Relaxed structures from a DFT study of these cases:
- a 2-atom Sn cluster on bare AlN(10-10)
- a single Sn adatom on bare AlN(10-10)
- a 3-atom Sn cluster on bare AlN(10-10)
- a 4-atom Sn cluster on bare AlN(10-10)

They can include metastable forms and reference structures, such as a clean host or a free molecule. Learned potentials proposed many of the starting structures, and made any amorphous part.

A slab (Al48N48Sn), relaxed in r2SCAN+rVV10 with the first 48 atoms held:
97
Lattice="10.556 0 0 -4.6852 8.7729 0 0 0 27.4" pbc="T T F"
N 8.3 0.931 2
N 0.482 2.393 2
N 3.22 3.856 2
N 5.958 5.318 2
N -1.861 6.78 2
N 0.877 8.242 2
Al 1.306 0.851 2.201
Al 4.044 2.313 2.201
Al 6.782 3.775 2.201
Al -1.037 5.237 2.201
Al 1.701 6.699 2.201
Al 4.439 8.161 2.201
Al 6.656 0.716 2.763
N 3.024 0.928 2.84
Al -1.162 2.178 2.763
N 5.762 2.39 2.84
Al 1.576 3.64 2.763
N -2.057 3.853 2.84
Al 4.313 5.102 2.763
N 0.681 5.315 2.84
Al -3.505 6.564 2.763
N 3.419 6.777 2.84
Al -0.767 8.026 2.763
N -4.399 8.239 2.84
N 6.92 0.221 4.64
N -0.898 1.683 4.64
N 1.84 3.146 4.64
N 4.577 4.608 4.64
N -3.241 6.07 4.64
N -0.503 7.532 4.64
Al -0.01 0.019 4.68
Al 2.728 1.482 4.68
Al 5.466 2.944 4.68
Al -2.352 4.406 4.68
Al 0.386 5.868 4.68
Al 3.124 7.33 4.68
Al 5.277 0.003 5.512
N 1.644 0.218 5.535
Al 8.015 1.465 5.512
N 4.381 1.681 5.535
Al 0.197 2.927 5.512
N 7.119 3.143 5.535
Al 2.935 4.389 5.512
N -0.699 4.605 5.535
Al 5.672 5.852 5.512
N 2.039 6.067 5.535
Al -2.146 7.314 5.512
N 4.776 7.529 5.535
Al 1.353 0.732 7.323
N 8.281 0.95 7.345
Al 4.117 2.208 7.324
N 0.463 2.408 7.323
N 3.218 3.88 7.323
Al -0.983 5.12 7.344
N 5.952 5.345 7.346
Al 1.768 6.59 7.344
N -1.88 6.792 7.308
N 0.878 8.265 7.308
Al 6.839 3.657 7.36
Al 4.505 8.047 7.359
N 3.015 0.946 8.146
Al -0.777 8.043 8.15
Al 6.621 0.733 8.22
Al 9.37 2.214 8.198
N 5.734 2.407 8.244
Al 1.55 3.688 8.152
N 8.479 3.879 8.233
Al 4.296 5.142 8.199
N 0.67 5.335 8.189
Al -3.499 6.603 8.222
N 3.408 6.809 8.233
N -4.398 8.271 8.243
Al 2.735 1.47 9.909
N -0.479 7.484 9.9
N 1.85 3.128 9.973
N 6.89 0.195 10.079
N -0.879 1.656 10.051
Al 5.475 2.896 10.115
Al -2.34 4.379 10.119
N 4.588 4.577 10.053
Al 0.404 5.832 10.056
N -3.201 6.08 10.081
Al 3.139 7.305 10.119
Al -4.661 8.757 10.111
Al 7.946 1.569 10.687
Al 0.147 3.05 10.678
Al 2.859 4.501 10.68
Al 5.625 5.966 10.688
N 1.726 0.228 10.834
N 4.327 1.613 10.838
N -0.681 4.591 10.846
N 2.039 6.047 10.847
Al -2.071 7.393 10.83
Al 0.486 8.759 10.818
N 7.117 3.116 10.875
N 4.8 7.515 10.874
Sn 3.043 0.859 12.7

A slab (Al48N48Sn), relaxed in PBEsol with the first 48 atoms held:
97
Lattice="10.556 0 0 -4.6852 8.7729 0 0 0 27.4" pbc="T T F"
N 8.3 0.931 2
N 0.482 2.393 2
N 3.22 3.856 2
N 5.958 5.318 2
N -1.861 6.78 2
N 0.877 8.242 2
Al 1.306 0.851 2.201
Al 4.044 2.313 2.201
Al 6.782 3.775 2.201
Al -1.037 5.237 2.201
Al 1.701 6.699 2.201
Al 4.439 8.161 2.201
Al 6.656 0.716 2.763
N 3.024 0.928 2.84
Al -1.162 2.178 2.763
N 5.762 2.39 2.84
Al 1.576 3.64 2.763
N -2.057 3.853 2.84
Al 4.313 5.102 2.763
N 0.681 5.315 2.84
Al -3.505 6.564 2.763
N 3.419 6.777 2.84
Al -0.767 8.026 2.763
N -4.399 8.239 2.84
N 6.92 0.221 4.64
N -0.898 1.683 4.64
N 1.84 3.146 4.64
N 4.577 4.608 4.64
N -3.241 6.07 4.64
N -0.503 7.532 4.64
Al -0.01 0.019 4.68
Al 2.728 1.482 4.68
Al 5.466 2.944 4.68
Al -2.352 4.406 4.68
Al 0.386 5.868 4.68
Al 3.124 7.33 4.68
Al 5.277 0.003 5.512
N 1.644 0.218 5.535
Al 8.015 1.465 5.512
N 4.381 1.681 5.535
Al 0.197 2.927 5.512
N 7.119 3.143 5.535
Al 2.935 4.389 5.512
N -0.699 4.605 5.535
Al 5.672 5.852 5.512
N 2.039 6.067 5.535
Al -2.146 7.314 5.512
N 4.776 7.529 5.535
Al 1.352 0.731 7.329
N 8.28 0.951 7.35
Al 4.118 2.208 7.329
N 0.462 2.409 7.327
N 3.218 3.881 7.327
Al -0.983 5.119 7.35
Al 1.769 6.589 7.35
N -1.881 6.792 7.311
N 0.878 8.265 7.312
Al 6.84 3.655 7.366
N 5.952 5.346 7.35
Al 4.506 8.046 7.366
Al 6.622 0.731 8.233
N 3.015 0.945 8.155
Al 9.37 2.213 8.21
Al 1.551 3.687 8.162
N 8.478 3.881 8.249
Al 4.297 5.141 8.211
N 0.67 5.336 8.203
Al -3.498 6.601 8.235
N 3.407 6.81 8.249
Al -0.775 8.041 8.159
N 5.733 2.408 8.259
N -4.398 8.272 8.258
Al 2.738 1.465 9.922
N -0.478 7.484 9.911
N 1.851 3.126 9.984
N 6.886 0.195 10.094
N -0.879 1.655 10.064
Al 5.477 2.894 10.13
Al -2.339 4.379 10.136
N 4.59 4.576 10.065
Al 0.405 5.83 10.072
N -3.199 6.083 10.096
Al 3.139 7.304 10.135
Al -4.66 8.755 10.127
Al 7.944 1.572 10.701
Al 0.148 3.052 10.697
Al 2.858 4.501 10.696
Al 5.624 5.97 10.702
Al 0.484 8.756 10.845
N 1.723 0.232 10.864
N 4.326 1.619 10.868
N 7.114 3.123 10.911
N -0.684 4.598 10.882
N 2.036 6.052 10.882
Al -2.068 7.392 10.854
N 4.795 7.522 10.91
Sn 3.04 0.871 12.717

A slab (Al48N48Sn), relaxed in rev-vdW-DF2 with the first 48 atoms held:
97
Lattice="10.556 0 0 -4.6852 8.7729 0 0 0 27.4" pbc="T T F"
N 8.3 0.931 2
N 0.482 2.393 2
N 3.22 3.856 2
N 5.958 5.318 2
N -1.861 6.78 2
N 0.877 8.242 2
Al 1.306 0.851 2.201
Al 4.044 2.313 2.201
Al 6.782 3.775 2.201
Al -1.037 5.237 2.201
Al 1.701 6.699 2.201
Al 4.439 8.161 2.201
Al 6.656 0.716 2.763
N 3.024 0.928 2.84
Al -1.162 2.178 2.763
N 5.762 2.39 2.84
Al 1.576 3.64 2.763
N -2.057 3.853 2.84
Al 4.313 5.102 2.763
N 0.681 5.315 2.84
Al -3.505 6.564 2.763
N 3.419 6.777 2.84
Al -0.767 8.026 2.763
N -4.399 8.239 2.84
N 6.92 0.221 4.64
N -0.898 1.683 4.64
N 1.84 3.146 4.64
N 4.577 4.608 4.64
N -3.241 6.07 4.64
N -0.503 7.532 4.64
Al -0.01 0.019 4.68
Al 2.728 1.482 4.68
Al 5.466 2.944 4.68
Al -2.352 4.406 4.68
Al 0.386 5.868 4.68
Al 3.124 7.33 4.68
Al 5.277 0.003 5.512
N 1.644 0.218 5.535
Al 8.015 1.465 5.512
N 4.381 1.681 5.535
Al 0.197 2.927 5.512
N 7.119 3.143 5.535
Al 2.935 4.389 5.512
N -0.699 4.605 5.535
Al 5.672 5.852 5.512
N 2.039 6.067 5.535
Al -2.146 7.314 5.512
N 4.776 7.529 5.535
Al 1.353 0.73 7.336
Al 4.118 2.206 7.336
N 0.463 2.409 7.332
N 3.218 3.881 7.333
N -1.88 6.793 7.318
N 0.877 8.265 7.318
N 8.281 0.952 7.355
Al 6.84 3.655 7.372
Al -0.983 5.118 7.356
N 5.952 5.345 7.355
Al 1.77 6.588 7.356
Al 4.506 8.046 7.372
Al 6.623 0.731 8.243
N 3.015 0.946 8.171
Al 9.371 2.212 8.222
Al 1.552 3.685 8.176
Al 4.298 5.14 8.222
N 0.67 5.336 8.216
Al -3.499 6.6 8.245
Al -0.775 8.041 8.174
N 5.734 2.408 8.272
N 8.478 3.881 8.261
N 3.407 6.81 8.261
N -4.399 8.272 8.271
Al 2.74 1.461 9.944
N -0.479 7.487 9.935
N 1.852 3.123 10.004
N 6.891 0.194 10.109
N -0.879 1.654 10.081
Al 5.477 2.893 10.15
N 4.591 4.575 10.082
Al 0.405 5.832 10.09
N -3.201 6.079 10.11
Al -4.659 8.755 10.147
Al 8.216 4.377 10.155
Al 3.141 7.304 10.154
Al 7.948 1.565 10.739
Al 0.15 3.046 10.73
Al 2.861 4.495 10.73
Al 5.628 5.963 10.74
N 1.724 0.228 10.886
N 4.328 1.617 10.89
N 7.116 3.119 10.932
N -0.683 4.595 10.899
N 2.038 6.049 10.899
Al -2.07 7.385 10.883
N 4.798 7.519 10.931
Al 0.491 8.754 10.875
Sn 3.039 0.874 12.774

A slab (Al48N48Sn2), relaxed in r2SCAN+rVV10 with the first 48 atoms held:
98
Lattice="10.556 0 0 -4.6852 8.7729 0 0 0 27.4" pbc="T T F"
N 8.3 0.931 2
N 0.482 2.393 2
N 3.22 3.856 2
N 5.958 5.318 2
N -1.861 6.78 2
N 0.877 8.242 2
Al 1.306 0.851 2.201
Al 4.044 2.313 2.201
Al 6.782 3.775 2.201
Al -1.037 5.237 2.201
Al 1.701 6.699 2.201
Al 4.439 8.161 2.201
Al 6.656 0.716 2.763
N 3.024 0.928 2.84
Al -1.162 2.178 2.763
N 5.762 2.39 2.84
Al 1.576 3.64 2.763
N -2.057 3.853 2.84
Al 4.313 5.102 2.763
N 0.681 5.315 2.84
Al -3.505 6.564 2.763
N 3.419 6.777 2.84
Al -0.767 8.026 2.763
N -4.399 8.239 2.84
N 6.92 0.221 4.64
N -0.898 1.683 4.64
N 1.84 3.146 4.64
N 4.577 4.608 4.64
N -3.241 6.07 4.64
N -0.503 7.532 4.64
Al -0.01 0.019 4.68
Al 2.728 1.482 4.68
Al 5.466 2.944 4.68
Al -2.352 4.406 4.68
Al 0.386 5.868 4.68
Al 3.124 7.33 4.68
Al 5.277 0.003 5.512
N 1.644 0.218 5.535
Al 8.015 1.465 5.512
N 4.381 1.681 5.535
Al 0.197 2.927 5.512
N 7.119 3.143 5.535
Al 2.935 4.389 5.512
N -0.699 4.605 5.535
Al 5.672 5.852 5.512
N 2.039 6.067 5.535
Al -2.146 7.314 5.512
N 4.776 7.529 5.535
Al 1.37 0.732 7.345
N 8.281 0.949 7.326
Al 4.103 2.196 7.346
N 0.468 2.41 7.331
Al 6.847 3.659 7.347
N 3.21 3.876 7.324
Al -0.975 5.128 7.346
N 5.955 5.338 7.32
Al 1.754 6.588 7.329
N -1.867 6.807 7.332
Al 4.499 8.052 7.33
N 0.865 8.26 7.32
Al 6.615 0.757 8.194
N 3.003 0.96 8.221
Al 9.365 2.211 8.185
N 5.743 2.423 8.21
Al 1.563 3.667 8.183
N -2.064 3.881 8.221
Al 4.315 5.124 8.182
N 0.681 5.34 8.225
Al -3.52 6.59 8.198
N 3.408 6.787 8.19
Al -0.777 8.075 8.209
N 6.136 8.257 8.213
N 6.92 0.198 10.001
N 9.66 1.649 10.033
N 1.856 3.13 10.034
N 4.596 4.586 10.008
N -3.222 6.047 10.03
Al 3.137 7.326 9.972
N -0.486 7.523 10.028
Al 2.766 1.437 10.104
Al 5.477 2.887 10.09
Al -2.328 4.373 10.1
Al 0.368 5.846 10.062
Al -4.657 8.767 10.051
Al 7.931 1.57 10.689
Al 0.136 3.03 10.669
Al 2.915 4.467 10.686
Al -2.196 7.424 10.685
N 7.125 3.13 10.843
Al 5.67 5.863 10.815
N 4.783 7.477 10.786
Al 5.239 0.077 10.916
N 1.643 0.195 10.857
N 4.392 1.66 10.863
N -0.672 4.584 10.862
N 2.068 6.062 10.857
Sn 1.819 7.117 12.848
Sn 4.722 7.314 13.036

A slab (Al48N48Sn2), relaxed in r2SCAN+rVV10 with the first 48 atoms held:
98
Lattice="10.556 0 0 -4.6852 8.7729 0 0 0 27.4" pbc="T T F"
N 8.3 0.931 2
N 0.482 2.393 2
N 3.22 3.856 2
N 5.958 5.318 2
N -1.861 6.78 2
N 0.877 8.242 2
Al 1.306 0.851 2.201
Al 4.044 2.313 2.201
Al 6.782 3.775 2.201
Al -1.037 5.237 2.201
Al 1.701 6.699 2.201
Al 4.439 8.161 2.201
Al 6.656 0.716 2.763
N 3.024 0.928 2.84
Al -1.162 2.178 2.763
N 5.762 2.39 2.84
Al 1.576 3.64 2.763
N -2.057 3.853 2.84
Al 4.313 5.102 2.763
N 0.681 5.315 2.84
Al -3.505 6.564 2.763
N 3.419 6.777 2.84
Al -0.767 8.026 2.763
N -4.399 8.239 2.84
N 6.92 0.221 4.64
N -0.898 1.683 4.64
N 1.84 3.146 4.64
N 4.577 4.608 4.64
N -3.241 6.07 4.64
N -0.503 7.532 4.64
Al -0.01 0.019 4.68
Al 2.728 1.482 4.68
Al 5.466 2.944 4.68
Al -2.352 4.406 4.68
Al 0.386 5.868 4.68
Al 3.124 7.33 4.68
Al 5.277 0.003 5.512
N 1.644 0.218 5.535
Al 8.015 1.465 5.512
N 4.381 1.681 5.535
Al 0.197 2.927 5.512
N 7.119 3.143 5.535
Al 2.935 4.389 5.512
N -0.699 4.605 5.535
Al 5.672 5.852 5.512
N 2.039 6.067 5.535
Al -2.146 7.314 5.512
N 4.776 7.529 5.535
Al 1.365 0.736 7.344
N 8.282 0.947 7.32
Al 4.104 2.194 7.345
N 0.456 2.408 7.334
Al 6.85 3.657 7.346
N 3.204 3.872 7.324
N 5.954 5.338 7.323
Al 1.757 6.593 7.337
N -1.859 6.804 7.324
Al 4.495 8.054 7.333
N 0.871 8.265 7.314
Al -0.968 5.123 7.351
Al 6.624 0.763 8.203
N 3.002 0.959 8.212
Al 9.349 2.203 8.207
N 5.742 2.429 8.207
Al 1.552 3.664 8.182
N -2.066 3.883 8.222
Al 4.306 5.118 8.166
N 0.687 5.343 8.234
Al -3.505 6.592 8.176
N 3.415 6.786 8.215
Al -0.771 8.077 8.197
N 6.136 8.249 8.217
Al 0.035 0.011 10.05
N 6.911 0.203 9.984
N 9.643 1.642 10.037
N 1.843 3.13 10.03
N 4.589 4.587 10.015
N -3.209 6.043 10.023
Al 3.133 7.338 10.008
N -0.482 7.521 10.004
Al 2.762 1.444 10.091
Al 5.499 2.878 10.088
Al 8.229 4.343 10.105
Al 0.375 5.847 10.083
Al 0.121 3.017 10.679
Al 2.895 4.469 10.673
Al 5.656 5.909 10.66
Al -2.179 7.428 10.67
N 1.655 0.192 10.842
Al 5.223 0.093 10.882
Al 7.935 1.508 10.875
N 4.382 1.677 10.85
N 7.13 3.113 10.857
N -0.674 4.582 10.864
N 2.076 6.067 10.908
N 4.802 7.484 10.861
Sn 1.786 7.302 12.83
Sn 4.482 8.279 12.969

A slab (Al48N48Sn2), relaxed in PBEsol with the first 48 atoms held:
98
Lattice="10.556 0 0 -4.6852 8.7729 0 0 0 27.4" pbc="T T F"
N 8.3 0.931 2
N 0.482 2.393 2
N 3.22 3.856 2
N 5.958 5.318 2
N -1.861 6.78 2
N 0.877 8.242 2
Al 1.306 0.851 2.201
Al 4.044 2.313 2.201
Al 6.782 3.775 2.201
Al -1.037 5.237 2.201
Al 1.701 6.699 2.201
Al 4.439 8.161 2.201
Al 6.656 0.716 2.763
N 3.024 0.928 2.84
Al -1.162 2.178 2.763
N 5.762 2.39 2.84
Al 1.576 3.64 2.763
N -2.057 3.853 2.84
Al 4.313 5.102 2.763
N 0.681 5.315 2.84
Al -3.505 6.564 2.763
N 3.419 6.777 2.84
Al -0.767 8.026 2.763
N -4.399 8.239 2.84
N 6.92 0.221 4.64
N -0.898 1.683 4.64
N 1.84 3.146 4.64
N 4.577 4.608 4.64
N -3.241 6.07 4.64
N -0.503 7.532 4.64
Al -0.01 0.019 4.68
Al 2.728 1.482 4.68
Al 5.466 2.944 4.68
Al -2.352 4.406 4.68
Al 0.386 5.868 4.68
Al 3.124 7.33 4.68
Al 5.277 0.003 5.512
N 1.644 0.218 5.535
Al 8.015 1.465 5.512
N 4.381 1.681 5.535
Al 0.197 2.927 5.512
N 7.119 3.143 5.535
Al 2.935 4.389 5.512
N -0.699 4.605 5.535
Al 5.672 5.852 5.512
N 2.039 6.067 5.535
Al -2.146 7.314 5.512
N 4.776 7.529 5.535
Al 1.371 0.735 7.347
N 8.279 0.949 7.33
N 0.462 2.411 7.339
N 3.209 3.875 7.33
N 5.957 5.338 7.325
Al 1.751 6.588 7.333
N -1.864 6.807 7.335
Al 4.498 8.052 7.332
N 0.865 8.265 7.325
Al 4.104 2.195 7.353
Al 6.849 3.659 7.354
Al -0.972 5.126 7.356
Al 6.618 0.761 8.212
N 3.001 0.962 8.234
Al 9.356 2.207 8.208
N 5.741 2.429 8.226
Al 1.561 3.667 8.196
N -2.065 3.884 8.238
Al 4.318 5.119 8.194
N 0.681 5.345 8.244
Al -3.515 6.587 8.207
N 3.407 6.783 8.192
Al -0.775 8.074 8.221
N 6.139 8.256 8.215
Al 0.033 0.002 10.043
N 6.911 0.197 10.015
N 1.853 3.133 10.049
N 4.604 4.584 10.033
N -3.212 6.04 10.043
Al 3.132 7.325 9.968
N -0.486 7.526 10.043
Al 2.763 1.439 10.117
N 9.652 1.646 10.05
Al 5.49 2.88 10.111
Al -2.323 4.356 10.123
Al 0.372 5.848 10.09
Al 0.129 3.028 10.688
Al 2.916 4.471 10.707
Al -2.197 7.426 10.699
Al 7.94 1.531 10.801
Al 5.676 5.875 10.817
N 4.789 7.473 10.763
Al 5.227 0.088 10.932
N 1.636 0.2 10.886
N 4.38 1.677 10.9
N 7.131 3.118 10.888
N -0.672 4.591 10.905
N 2.074 6.074 10.899
Sn 1.911 7.259 12.829
Sn 4.748 7.61 12.998

A slab (Al48N48Sn2), relaxed in rev-vdW-DF2 with the first 48 atoms held:
98
Lattice="10.556 0 0 -4.6852 8.7729 0 0 0 27.4" pbc="T T F"
N 8.3 0.931 2
N 0.482 2.393 2
N 3.22 3.856 2
N 5.958 5.318 2
N -1.861 6.78 2
N 0.877 8.242 2
Al 1.306 0.851 2.201
Al 4.044 2.313 2.201
Al 6.782 3.775 2.201
Al -1.037 5.237 2.201
Al 1.701 6.699 2.201
Al 4.439 8.161 2.201
Al 6.656 0.716 2.763
N 3.024 0.928 2.84
Al -1.162 2.178 2.763
N 5.762 2.39 2.84
Al 1.576 3.64 2.763
N -2.057 3.853 2.84
Al 4.313 5.102 2.763
N 0.681 5.315 2.84
Al -3.505 6.564 2.763
N 3.419 6.777 2.84
Al -0.767 8.026 2.763
N -4.399 8.239 2.84
N 6.92 0.221 4.64
N -0.898 1.683 4.64
N 1.84 3.146 4.64
N 4.577 4.608 4.64
N -3.241 6.07 4.64
N -0.503 7.532 4.64
Al -0.01 0.019 4.68
Al 2.728 1.482 4.68
Al 5.466 2.944 4.68
Al -2.352 4.406 4.68
Al 0.386 5.868 4.68
Al 3.124 7.33 4.68
Al 5.277 0.003 5.512
N 1.644 0.218 5.535
Al 8.015 1.465 5.512
N 4.381 1.681 5.535
Al 0.197 2.927 5.512
N 7.119 3.143 5.535
Al 2.935 4.389 5.512
N -0.699 4.605 5.535
Al 5.672 5.852 5.512
N 2.039 6.067 5.535
Al -2.146 7.314 5.512
N 4.776 7.529 5.535
N 8.281 0.949 7.337
N 0.466 2.411 7.343
N 3.21 3.876 7.334
N 5.955 5.338 7.33
Al 1.754 6.586 7.34
N -1.866 6.807 7.34
Al 4.5 8.05 7.341
N 0.865 8.262 7.331
Al 1.371 0.732 7.356
Al 4.104 2.195 7.359
Al 6.848 3.657 7.36
Al -0.974 5.125 7.359
Al 6.619 0.755 8.222
N 3.002 0.961 8.249
Al 9.364 2.208 8.214
N 5.743 2.424 8.239
Al 1.565 3.666 8.208
N -2.064 3.882 8.248
Al 4.316 5.121 8.208
N 0.679 5.342 8.25
Al -3.518 6.587 8.22
N 3.407 6.788 8.21
Al -0.776 8.072 8.232
N 6.137 8.258 8.236
N 6.917 0.197 10.04
N 4.601 4.583 10.043
Al 3.137 7.322 9.997
Al 2.764 1.436 10.14
N 9.658 1.646 10.068
Al 5.482 2.883 10.127
N 1.857 3.131 10.068
Al -2.324 4.367 10.136
Al 0.374 5.845 10.095
N -3.217 6.044 10.058
N -0.484 7.524 10.059
Al -4.657 8.763 10.079
Al 0.138 3.025 10.724
Al -2.193 7.419 10.733
Al 7.938 1.555 10.776
Al 2.924 4.461 10.751
N 4.784 7.468 10.815
N 1.639 0.196 10.912
N 4.386 1.668 10.921
N 7.126 3.13 10.902
N -0.67 4.589 10.919
Al 5.68 5.858 10.866
N 2.071 6.066 10.901
Al 5.234 0.077 10.964
Sn 1.848 7.132 12.915
Sn 4.735 7.396 13.092

A slab (Al48N48Sn3), relaxed in r2SCAN+rVV10 with the first 48 atoms held:
99
Lattice="10.556 0 0 -4.6852 8.7729 0 0 0 27.4" pbc="T T F"
N 8.3 0.931 2
N 0.482 2.393 2
N 3.22 3.856 2
N 5.958 5.318 2
N -1.861 6.78 2
N 0.877 8.242 2
Al 1.306 0.851 2.201
Al 4.044 2.313 2.201
Al 6.782 3.775 2.201
Al -1.037 5.237 2.201
Al 1.701 6.699 2.201
Al 4.439 8.161 2.201
Al 6.656 0.716 2.763
N 3.024 0.928 2.84
Al -1.162 2.178 2.763
N 5.762 2.39 2.84
Al 1.576 3.64 2.763
N -2.057 3.853 2.84
Al 4.313 5.102 2.763
N 0.681 5.315 2.84
Al -3.505 6.564 2.763
N 3.419 6.777 2.84
Al -0.767 8.026 2.763
N -4.399 8.239 2.84
N 6.92 0.221 4.64
N -0.898 1.683 4.64
N 1.84 3.146 4.64
N 4.577 4.608 4.64
N -3.241 6.07 4.64
N -0.503 7.532 4.64
Al -0.01 0.019 4.68
Al 2.728 1.482 4.68
Al 5.466 2.944 4.68
Al -2.352 4.406 4.68
Al 0.386 5.868 4.68
Al 3.124 7.33 4.68
Al 5.277 0.003 5.512
N 1.644 0.218 5.535
Al 8.015 1.465 5.512
N 4.381 1.681 5.535
Al 0.197 2.927 5.512
N 7.119 3.143 5.535
Al 2.935 4.389 5.512
N -0.699 4.605 5.535
Al 5.672 5.852 5.512
N 2.039 6.067 5.535
Al -2.146 7.314 5.512
N 4.776 7.529 5.535
Al 1.367 0.735 7.347
N 8.285 0.954 7.339
Al 4.106 2.198 7.347
N 0.47 2.408 7.318
Al 6.838 3.662 7.342
N 3.215 3.874 7.318
Al -0.983 5.127 7.325
N 5.946 5.343 7.338
Al 1.763 6.593 7.325
N -1.87 6.803 7.326
Al 4.502 8.051 7.342
N 0.863 8.263 7.326
Al 6.621 0.757 8.197
N 3.008 0.958 8.212
Al -1.162 2.206 8.204
N 5.746 2.429 8.228
Al 1.568 3.654 8.18
N -2.061 3.873 8.205
Al 4.291 5.117 8.206
N 0.674 5.329 8.183
Al -3.52 6.615 8.197
N 3.405 6.791 8.205
Al -0.793 8.075 8.203
N 6.134 8.272 8.227
N 6.927 0.198 10.021
N 1.852 3.123 9.976
Al 8.182 4.362 10.019
Al 0.393 5.854 9.956
N -3.227 6.05 10.025
Al 3.171 7.324 10.018
N -0.49 7.507 10.018
Al 2.754 1.434 10.088
N -0.867 1.679 10.062
Al 5.475 2.901 10.114
N 4.563 4.58 10.065
Al -4.664 8.761 10.113
Al 7.962 1.57 10.674
Al 5.613 5.957 10.677
Al 5.232 0.082 10.819
Al 0.226 2.976 10.837
Al 2.877 4.394 10.84
N -0.688 4.585 10.8
N 2.047 6.049 10.802
Al -2.186 7.397 10.817
N 1.664 0.192 10.86
N 4.392 1.648 10.86
N 7.141 3.126 10.861
N 4.776 7.505 10.861
Sn -1.06 5.317 12.835
Sn 1.636 6.77 12.833
Sn 1.457 3.881 13.489

A slab (Al48N48Sn3), relaxed in r2SCAN+rVV10 with the first 48 atoms held:
99
Lattice="10.556 0 0 -4.6852 8.7729 0 0 0 27.4" pbc="T T F"
N 8.3 0.931 2
N 0.482 2.393 2
N 3.22 3.856 2
N 5.958 5.318 2
N -1.861 6.78 2
N 0.877 8.242 2
Al 1.306 0.851 2.201
Al 4.044 2.313 2.201
Al 6.782 3.775 2.201
Al -1.037 5.237 2.201
Al 1.701 6.699 2.201
Al 4.439 8.161 2.201
Al 6.656 0.716 2.763
N 3.024 0.928 2.84
Al -1.162 2.178 2.763
N 5.762 2.39 2.84
Al 1.576 3.64 2.763
N -2.057 3.853 2.84
Al 4.313 5.102 2.763
N 0.681 5.315 2.84
Al -3.505 6.564 2.763
N 3.419 6.777 2.84
Al -0.767 8.026 2.763
N -4.399 8.239 2.84
N 6.92 0.221 4.64
N -0.898 1.683 4.64
N 1.84 3.146 4.64
N 4.577 4.608 4.64
N -3.241 6.07 4.64
N -0.503 7.532 4.64
Al -0.01 0.019 4.68
Al 2.728 1.482 4.68
Al 5.466 2.944 4.68
Al -2.352 4.406 4.68
Al 0.386 5.868 4.68
Al 3.124 7.33 4.68
Al 5.277 0.003 5.512
N 1.644 0.218 5.535
Al 8.015 1.465 5.512
N 4.381 1.681 5.535
Al 0.197 2.927 5.512
N 7.119 3.143 5.535
Al 2.935 4.389 5.512
N -0.699 4.605 5.535
Al 5.672 5.852 5.512
N 2.039 6.067 5.535
Al -2.146 7.314 5.512
N 4.776 7.529 5.535
Al 1.375 0.738 7.348
N 8.29 0.95 7.325
Al 4.101 2.205 7.335
N 0.489 2.421 7.328
Al 6.836 3.672 7.33
N 3.216 3.881 7.318
Al -0.979 5.13 7.335
N 5.945 5.34 7.316
Al 1.756 6.579 7.348
N -1.88 6.797 7.318
Al 4.503 8.041 7.347
N 0.85 8.252 7.328
Al 6.64 0.723 8.169
N 3.027 0.962 8.233
Al -1.159 2.195 8.169
N 5.759 2.399 8.212
Al 1.584 3.683 8.206
N -2.062 3.86 8.212
Al 4.291 5.154 8.205
N 0.651 5.33 8.233
Al 7.02 6.611 8.205
N 3.392 6.813 8.211
Al -0.808 8.043 8.206
N -4.415 8.282 8.211
N 6.923 0.191 10.022
N -0.875 1.664 10.022
Al 5.457 2.949 10
N 1.869 3.14 10.032
Al -2.351 4.416 10
N 4.585 4.6 9.983
N 7.318 6.059 9.983
N -0.514 7.505 10.032
Al 2.713 1.435 10.079
Al 0.432 5.854 10.079
Al 3.159 7.257 10.098
Al -4.653 8.722 10.098
Al 5.227 0.057 10.684
Al 7.986 1.52 10.656
Al 0.18 2.999 10.684
N 7.139 3.106 10.834
N 4.789 7.506 10.849
N 1.664 0.199 10.867
N 4.42 1.667 10.904
Al 2.934 4.472 10.909
N -0.709 4.565 10.904
Al 5.636 5.919 10.866
N 2.043 6.04 10.868
Al -2.214 7.361 10.909
Sn 6.657 4.009 12.834
Sn 4.068 2.654 12.936
Sn -1.332 5.406 12.937
